Relaxed structures from a DFT study of the fcc Cu(111) / 4 atomic planes of fcc Rh(111) / fcc Cu(111) junction

They can include metastable forms and reference structures, such as a clean host or a free molecule. Learned potentials proposed many of the starting structures, and made any amorphous part.

The stack (Cu40Rh16), relaxed in r2SCAN under constraints:
56
Lattice="5.1628 0 0 -2.5814 4.4711 0 0 0 41" pbc="T T F"
Cu 0 1.49 6.5
Cu 2.581 1.49 6.5
Cu -1.291 3.726 6.5
Cu 1.291 3.726 6.5
Cu 1.291 0.745 8.533
Cu 3.872 0.745 8.533
Cu 0 2.981 8.533
Cu 2.581 2.981 8.533
Cu 0.004 0.002 10.56
Cu 2.585 0.002 10.56
Cu -1.287 2.237 10.56
Cu 1.294 2.237 10.56
Cu 0.005 1.492 12.594
Cu 2.586 1.492 12.594
Cu -1.286 3.728 12.594
Cu 1.295 3.728 12.594
Cu 1.291 0.744 14.618
Cu 3.873 0.744 14.618
Cu 0.001 2.98 14.618
Cu 2.582 2.98 14.618
Rh 1.287 2.231 16.794
Rh 3.868 2.231 16.794
Rh -0.004 4.467 16.794
Rh 2.577 4.467 16.794
Rh 1.292 0.744 19.039
Rh 3.873 0.744 19.039
Rh 0.001 2.98 19.039
Rh 2.582 2.98 19.039
Rh -0.001 1.488 21.282
Rh 2.581 1.488 21.282
Rh -1.291 3.724 21.282
Rh 1.29 3.724 21.282
Rh -1.289 2.234 23.526
Rh 1.293 2.234 23.526
Rh -2.579 4.47 23.526
Rh 0.002 4.47 23.526
Cu 1.294 0.746 25.692
Cu 3.876 0.747 25.692
Cu 0.004 2.982 25.692
Cu 2.585 2.982 25.692
Cu 0.006 1.495 27.719
Cu 2.587 1.495 27.719
Cu -1.285 3.731 27.719
Cu 1.296 3.731 27.719
Cu 0.005 0.006 29.753
Cu 2.586 0.006 29.753
Cu -1.286 2.242 29.753
Cu 1.295 2.242 29.753
Cu 1.289 0.75 31.78
Cu 3.87 0.75 31.78
Cu -0.002 2.986 31.78
Cu 2.579 2.986 31.78
Cu -0.002 1.495 33.813
Cu 2.579 1.495 33.813
Cu -1.293 3.731 33.813
Cu 1.289 3.731 33.813

The stack (Cu40Rh16), relaxed in r2SCAN under constraints:
56
Lattice="5.1628 0 0 -2.5814 4.4711 0 0 0 41" pbc="T T F"
Cu 0 1.49 6.5
Cu 2.581 1.49 6.5
Cu -1.291 3.726 6.5
Cu 1.291 3.726 6.5
Cu 1.291 0.745 8.533
Cu 3.872 0.745 8.533
Cu 0 2.981 8.533
Cu 2.581 2.981 8.533
Cu 0.006 0.003 10.56
Cu 2.587 0.002 10.56
Cu -1.285 2.238 10.56
Cu 1.297 2.238 10.56
Cu 0.006 1.492 12.593
Cu 2.588 1.492 12.593
Cu -1.285 3.728 12.593
Cu 1.297 3.728 12.594
Cu 1.293 0.744 14.62
Cu 3.875 0.744 14.62
Cu 0.003 2.98 14.62
Cu 2.584 2.979 14.62
Rh 1.291 2.233 16.786
Rh 3.872 2.233 16.786
Rh 0 4.468 16.786
Rh 2.582 4.468 16.785
Rh -0.002 1.486 19.029
Rh 2.579 1.486 19.03
Rh -1.293 3.722 19.03
Rh 1.288 3.722 19.029
Rh 1.29 0.742 21.273
Rh 3.871 0.742 21.273
Rh -0.001 2.977 21.273
Rh 2.581 2.977 21.273
Rh 1.285 2.229 23.518
Rh 3.866 2.229 23.518
Rh -0.006 4.465 23.518
Rh 2.576 4.465 23.518
Cu 1.289 0.743 25.694
Cu 3.871 0.742 25.694
Cu -0.001 2.978 25.694
Cu 2.58 2.978 25.694
Cu 0.002 1.491 27.718
Cu 2.584 1.491 27.718
Cu -1.288 3.727 27.719
Cu 1.293 3.727 27.718
Cu 0.001 0.002 29.752
Cu 2.583 0.001 29.752
Cu -1.289 2.237 29.752
Cu 1.292 2.237 29.752
Cu 1.288 0.746 31.779
Cu 3.87 0.746 31.779
Cu -0.002 2.982 31.779
Cu 2.579 2.982 31.779
Cu -0.002 1.492 33.813
Cu 2.579 1.492 33.813
Cu -1.293 3.727 33.813
Cu 1.288 3.727 33.813

The stack (Cu40Rh16), relaxed in r2SCAN under constraints:
56
Lattice="5.1628 0 0 -2.5814 4.4711 0 0 0 41" pbc="T T F"
Cu 0 1.49 6.5
Cu 2.581 1.49 6.5
Cu -1.291 3.726 6.5
Cu 1.291 3.726 6.5
Cu 1.291 0.745 8.533
Cu 3.872 0.745 8.533
Cu 0 2.981 8.533
Cu 2.581 2.981 8.533
Cu 0.006 0.002 10.562
Cu 2.587 0.002 10.562
Cu -1.285 2.238 10.562
Cu 1.296 2.238 10.562
Cu 0.007 1.493 12.597
Cu 2.589 1.493 12.597
Cu -1.283 3.728 12.597
Cu 1.298 3.728 12.597
Cu 1.295 0.745 14.623
Cu 3.876 0.745 14.623
Cu 0.004 2.98 14.623
Cu 2.585 2.98 14.623
Rh -1.289 2.233 16.799
Rh 1.292 2.233 16.799
Rh -2.58 4.469 16.799
Rh 0.002 4.469 16.799
Rh 1.298 0.746 19.045
Rh 3.879 0.746 19.045
Rh 0.007 2.981 19.045
Rh 2.589 2.982 19.045
Rh 0.006 1.49 21.286
Rh 2.587 1.49 21.286
Rh -1.285 3.726 21.286
Rh 1.297 3.726 21.286
Rh 0.012 0.003 23.531
Rh 2.593 0.003 23.531
Rh -1.279 2.239 23.531
Rh 1.302 2.239 23.531
Cu 0.009 1.492 25.707
Cu 2.59 1.492 25.707
Cu -1.282 3.728 25.707
Cu 1.299 3.728 25.707
Cu 1.295 0.745 27.733
Cu 3.876 0.745 27.733
Cu 0.004 2.98 27.733
Cu 2.586 2.98 27.733
Cu 0.005 0 29.769
Cu 2.586 0 29.769
Cu -1.286 2.236 29.769
Cu 1.296 2.236 29.769
Cu 0.01 1.494 31.797
Cu 2.591 1.494 31.797
Cu -1.281 3.729 31.797
Cu 1.3 3.729 31.797
Cu 1.3 0.748 33.831
Cu 3.882 0.748 33.831
Cu 0.01 2.984 33.831
Cu 2.591 2.984 33.831

The stack (Cu40Rh16), relaxed in r2SCAN under constraints:
56
Lattice="5.1628 0 0 -2.5814 4.4711 0 0 0 41" pbc="T T F"
Cu 0 1.49 6.5
Cu 2.581 1.49 6.5
Cu -1.291 3.726 6.5
Cu 1.291 3.726 6.5
Cu 1.291 0.745 8.533
Cu 3.872 0.745 8.533
Cu 0 2.981 8.533
Cu 2.581 2.981 8.533
Cu 0.009 0.004 10.562
Cu 2.59 0.004 10.562
Cu -1.282 2.239 10.562
Cu 1.3 2.239 10.562
Cu 0.013 1.495 12.597
Cu 2.594 1.495 12.597
Cu -1.278 3.731 12.597
Cu 1.303 3.731 12.597
Cu 1.303 0.748 14.625
Cu 3.885 0.748 14.625
Cu 0.013 2.984 14.625
Cu 2.594 2.984 14.625
Rh 0.011 0.002 16.792
Rh 2.592 0.002 16.792
Rh -1.28 2.237 16.792
Rh 1.302 2.237 16.792
Rh 0.007 1.489 19.032
Rh 2.588 1.489 19.032
Rh -1.284 3.725 19.032
Rh 1.297 3.725 19.032
Rh 1.3 0.746 21.276
Rh 3.881 0.746 21.276
Rh 0.009 2.981 21.276
Rh 2.591 2.981 21.276
Rh -1.285 2.234 23.517
Rh 1.296 2.234 23.517
Rh -2.576 4.469 23.517
Rh 0.006 4.469 23.517
Cu 0.002 1.486 25.684
Cu 2.583 1.486 25.684
Cu -1.289 3.722 25.684
Cu 1.293 3.722 25.684
Cu 1.287 0.739 27.712
Cu 3.869 0.739 27.712
Cu -0.003 2.974 27.712
Cu 2.578 2.974 27.712
Cu 1.286 2.229 29.747
Cu 3.868 2.228 29.747
Cu -0.005 4.464 29.747
Cu 2.577 4.464 29.747
Cu -0.001 1.486 31.775
Cu 2.58 1.486 31.775
Cu -1.292 3.721 31.775
Cu 1.29 3.721 31.775
Cu 1.29 0.74 33.809
Cu 3.871 0.74 33.809
Cu -0.001 2.976 33.809
Cu 2.58 2.976 33.809

The stack (Cu40Rh16), relaxed in r2SCAN under constraints:
56
Lattice="5.1628 0 0 -2.5814 4.4711 0 0 0 41" pbc="T T F"
Cu 0 1.49 6.5
Cu 2.581 1.49 6.5
Cu -1.291 3.726 6.5
Cu 1.291 3.726 6.5
Cu 1.291 0.745 8.533
Cu 3.872 0.745 8.533
Cu 0 2.981 8.533
Cu 2.581 2.981 8.533
Cu 0.006 0.002 10.562
Cu 2.587 0.001 10.562
Cu -1.285 2.237 10.562
Cu 1.297 2.237 10.562
Cu 0.008 1.491 12.597
Cu 2.589 1.491 12.597
Cu -1.283 3.727 12.597
Cu 1.299 3.727 12.597
Cu 1.295 0.742 14.624
Cu 3.877 0.742 14.624
Cu 0.005 2.978 14.623
Cu 2.586 2.978 14.624
Rh 1.293 2.231 16.8
Rh 3.874 2.231 16.8
Rh 0.002 4.466 16.8
Rh 2.584 4.466 16.8
Rh 1.298 0.743 19.045
Rh 3.88 0.743 19.045
Rh 0.008 2.979 19.045
Rh 2.589 2.979 19.045
Rh 0.006 1.488 21.285
Rh 2.588 1.488 21.286
Rh -1.284 3.723 21.286
Rh 1.297 3.723 21.285
Rh 0.012 0 23.528
Rh 2.593 0 23.529
Rh -1.279 2.236 23.528
Rh 1.303 2.236 23.528
Cu 0.008 1.489 25.711
Cu 2.59 1.489 25.711
Cu -1.282 3.725 25.711
Cu 1.299 3.725 25.711
Cu 0.012 0.002 27.743
Cu 2.593 0.002 27.743
Cu -1.279 2.237 27.743
Cu 1.302 2.238 27.743
Cu 1.301 0.748 29.778
Cu 3.883 0.748 29.778
Cu 0.011 2.983 29.778
Cu 2.592 2.983 29.778
Cu 0.005 1.491 31.806
Cu 2.587 1.491 31.806
Cu -1.285 3.727 31.806
Cu 1.296 3.727 31.806
Cu 0.005 0.001 33.84
Cu 2.587 0.001 33.84
Cu -1.285 2.237 33.84
Cu 1.296 2.237 33.84

The stack (Cu40Rh16), relaxed in r2SCAN under constraints:
56
Lattice="5.1628 0 0 -2.5814 4.4711 0 0 0 41" pbc="T T F"
Cu 0 1.49 6.5
Cu 2.581 1.49 6.5
Cu -1.291 3.726 6.5
Cu 1.291 3.726 6.5
Cu 1.291 0.745 8.533
Cu 3.872 0.745 8.533
Cu 0 2.981 8.533
Cu 2.581 2.981 8.533
Cu 0.006 0.001 10.56
Cu 2.587 0.001 10.56
Cu -1.285 2.237 10.56
Cu 1.296 2.237 10.56
Cu 0.008 1.491 12.594
Cu 2.59 1.491 12.594
Cu -1.282 3.727 12.594
Cu 1.299 3.727 12.594
Cu 1.297 0.743 14.618
Cu 3.878 0.743 14.618
Cu 0.006 2.979 14.618
Cu 2.587 2.979 14.618
Rh 1.292 2.23 16.795
Rh 3.874 2.23 16.795
Rh 0.002 4.466 16.795
Rh 2.583 4.466 16.795
Rh 1.297 0.743 19.039
Rh 3.879 0.743 19.039
Rh 0.007 2.978 19.039
Rh 2.588 2.978 19.039
Rh 0.005 1.487 21.282
Rh 2.587 1.487 21.282
Rh -1.286 3.723 21.282
Rh 1.296 3.723 21.282
Rh -1.282 2.234 23.526
Rh 1.299 2.234 23.526
Rh -2.573 4.469 23.526
Rh 0.008 4.469 23.526
Cu 1.3 0.745 25.691
Cu 3.881 0.745 25.69
Cu 0.009 2.98 25.69
Cu 2.591 2.98 25.691
Cu 0.008 1.491 27.722
Cu 2.59 1.492 27.723
Cu -1.282 3.727 27.723
Cu 1.299 3.727 27.722
Cu 1.297 0.747 29.761
Cu 3.879 0.747 29.761
Cu 0.007 2.983 29.761
Cu 2.588 2.983 29.761
Cu 0.011 0.006 31.787
Cu 2.592 0.006 31.787
Cu -1.28 2.242 31.787
Cu 1.302 2.242 31.787
Cu 0.011 1.497 33.82
Cu 2.592 1.497 33.82
Cu -1.28 3.732 33.82
Cu 1.302 3.732 33.82

One of the parted halves (Cu20Rh16), relaxed in r2SCAN with the first 8 atoms held:
36
Lattice="5.1628 0 0 -2.5814 4.4711 0 0 0 41" pbc="T T F"
Cu 0 1.49 6.5
Cu 2.581 1.49 6.5
Cu -1.291 3.726 6.5
Cu 1.291 3.726 6.5
Cu 1.291 0.745 8.533
Cu 3.872 0.745 8.533
Cu 0 2.981 8.533
Cu 2.581 2.981 8.533
Cu 0.008 0.005 10.561
Cu 2.589 0.005 10.561
Cu -1.283 2.24 10.561
Cu 1.298 2.24 10.561
Cu 0.011 1.497 12.595
Cu 2.593 1.497 12.595
Cu -1.28 3.733 12.595
Cu 1.302 3.732 12.595
Cu 1.3 0.75 14.624
Cu 3.881 0.751 14.624
Cu 0.009 2.986 14.624
Cu 2.59 2.986 14.624
Rh 0.004 0.002 16.787
Rh 2.585 0.002 16.787
Rh -1.287 2.238 16.787
Rh 1.294 2.238 16.787
Rh 0.002 1.492 19.034
Rh 2.583 1.491 19.034
Rh -1.289 3.727 19.034
Rh 1.292 3.727 19.034
Rh 1.292 0.746 21.267
Rh 3.874 0.746 21.267
Rh 0.002 2.982 21.267
Rh 2.583 2.982 21.267
Rh 1.286 2.233 23.482
Rh 3.867 2.233 23.482
Rh -0.005 4.469 23.482
Rh 2.577 4.469 23.482

One of the parted halves (Cu20), relaxed in r2SCAN with the first 8 atoms held:
20
Lattice="5.1628 0 0 -2.5814 4.4711 0 0 0 41" pbc="T T F"
Cu -0.001 1.486 31.775
Cu 2.58 1.486 31.775
Cu -1.292 3.721 31.775
Cu 1.29 3.721 31.775
Cu 1.29 0.74 33.809
Cu 3.871 0.74 33.809
Cu -0.001 2.976 33.809
Cu 2.58 2.976 33.809
Cu 0.001 1.488 25.707
Cu 2.584 1.488 25.708
Cu -1.288 3.724 25.706
Cu 1.293 3.724 25.708
Cu 1.287 0.739 27.716
Cu 3.869 0.741 27.716
Cu -0.004 2.975 27.716
Cu 2.576 2.975 27.715
Cu 1.288 2.23 29.746
Cu 3.87 2.231 29.746
Cu -0.002 4.467 29.746
Cu 2.579 4.466 29.746
